Relaxed structures from a DFT study of Zr on Si's site next to interstitial H in SiO2 (P3221)

They can include metastable forms, forms that only their symmetry keeps from distorting, and reference structures, such as a clean host or a free molecule. Many lattices were held, and may come from another functional. Learned potentials proposed many of the starting structures, and made any amorphous part.

A supercell with the defect (1 H, 96 O, 47 Si and 1 Zr atoms, charge +1), relaxed in r2SCAN:
145
Lattice="-12.2981 4.2602 0 -2.4596 -12.7805 0 7.3788 4.2602 10.8321" pbc="T T T"
Si -5.986 -10.538 0.01
Si -8.556 -6.308 0.033
Si -3.62 -6.216 0
Si -6.056 -2.005 0
Si -13.519 -6.027 0.141
Si -8.338 2.136 0.071
O -4.522 -10.221 0.607
O -7.075 -6.097 0.611
O -11.969 -5.974 0.604
O -2.157 -6 0.646
O -9.541 -1.794 0.609
O -4.587 -1.798 0.632
O -11.944 2.468 0.562
O -6.877 2.285 0.665
O -2.116 -2.552 1.148
O -9.49 1.863 1.133
O -4.607 -6.758 1.164
O -9.563 -6.746 1.216
O -12.007 -2.547 1.172
O -7.067 -2.499 1.16
O -4.434 1.666 1.229
O -2.086 -10.754 1.414
Si -11.031 -6.478 1.834
Si -6.066 -6.528 1.808
Si -1.166 -6.522 1.814
Si -8.537 -2.273 1.782
Si -3.574 -2.278 1.801
Si -10.976 2.004 1.777
Si -3.628 -10.666 1.881
Si -5.893 1.846 1.879
O -11.576 -7.87 2.437
O -9.057 -3.657 2.428
O -11.439 0.595 2.396
O -1.666 0.687 2.425
O -6.587 -7.9 2.478
O -1.738 -7.878 2.476
O -4.115 -3.626 2.504
O -6.475 0.493 2.523
O -6.024 -5.368 2.933
O -8.498 -1.129 2.925
O -3.487 -1.125 2.93
O 1.339 -1.131 2.932
O -10.981 -5.36 2.991
O -1.036 -5.397 2.971
O -5.924 3.019 2.974
O -3.704 -9.566 3.06
Si -7.535 -8.55 3.613
Si -0.081 -4.253 3.584
Si -9.984 -4.249 3.613
Si -5.105 -4.236 3.627
Si -7.561 -0.017 3.617
Si -2.587 0.039 3.584
Si -10.04 4.275 3.61
Si -2.675 -8.472 3.656
O -8.593 -7.464 4.172
O -0.991 -3.065 4.185
O -8.487 1.189 4.159
O -3.55 1.154 4.247
O -3.577 -7.308 4.301
O -10.869 -3.086 4.284
O -6.061 -3.09 4.258
O 1.319 1.153 4.251
O -9.037 -4.919 4.737
O -1.606 -0.558 4.722
O -1.724 -9.122 4.791
O -4.226 -4.85 4.841
O 0.854 -4.841 4.769
O -9.114 3.641 4.775
O -4.158 3.658 4.815
O -6.754 -0.626 4.871
Si -8.58 -6.342 5.336
Si -1.077 -1.945 5.345
Si 1.357 -6.222 5.439
Si -6.096 -1.978 5.432
Si -8.568 2.249 5.386
Si -3.637 2.258 5.431
Si 1.277 2.273 5.416
Si -3.656 -6.216 5.479
O -7.065 -6.234 5.885
O -4.596 -1.644 5.936
O 0.354 -1.729 6.047
O -7.104 2.47 6.026
O 2.75 2.5 6.035
O -2.191 -5.972 6.112
O -9.485 -1.747 6.112
O -2.181 2.497 6.082
O -2.109 -2.442 6.484
O 0.311 -6.706 6.576
O 2.752 -2.566 6.559
O -4.649 1.725 6.575
O 0.295 1.76 6.592
O -7.085 6.001 6.552
O -4.63 -6.764 6.664
O -6.991 -2.509 6.689
Si -6.18 -6.762 7.123
Si -3.582 -2.194 7.063
Si -1.154 -6.529 7.219
Si 1.313 -2.264 7.232
Si -6.122 1.939 7.197
Si -1.167 1.983 7.227
Si 3.755 1.997 7.198
Si -8.488 -2.255 7.284
O -4.152 -3.613 7.602
O -4.2 4.604 7.724
O -1.668 -7.935 7.828
O -6.644 0.543 7.819
O -8.993 -3.669 7.869
O 0.706 -3.602 7.918
O -1.685 0.592 7.855
O 3.245 0.62 7.859
O -3.546 -1.19 8.331
O -6.361 -5.712 8.352
O -1.097 -5.46 8.438
O 1.404 -1.154 8.397
O -6.106 3.002 8.419
O -1.089 3.092 8.405
O 3.836 3.129 8.35
O 3.84 -5.43 8.486
Si 2.341 -8.546 9.012
Zr -5.288 -4.269 8.99
Si -2.617 -0.05 9.003
Si 2.312 0.018 9.031
Si -5.116 4.137 8.988
Si -0.122 4.224 9.006
Si -0.165 -4.308 9.074
Si -7.567 0.054 9.053
O 3.783 -3.026 9.611
O 1.352 1.163 9.642
O -5.986 5.339 9.621
O 1.439 -7.377 9.663
O -3.563 1.057 9.684
O -1.058 5.395 9.657
O -1.234 -3.297 9.795
O -6.322 -2.909 9.835
H -2.821 -4.331 10.128
O -1.666 -0.706 10.136
O 0.783 -4.912 10.231
O 3.23 -0.553 10.236
O -4.155 3.568 10.155
O 5.72 3.582 10.167
O 0.808 3.654 10.198
O -3.668 -4.833 10.26
O -6.625 -0.386 10.306
Si -3.631 2.199 10.827
Si 6.245 2.193 10.789
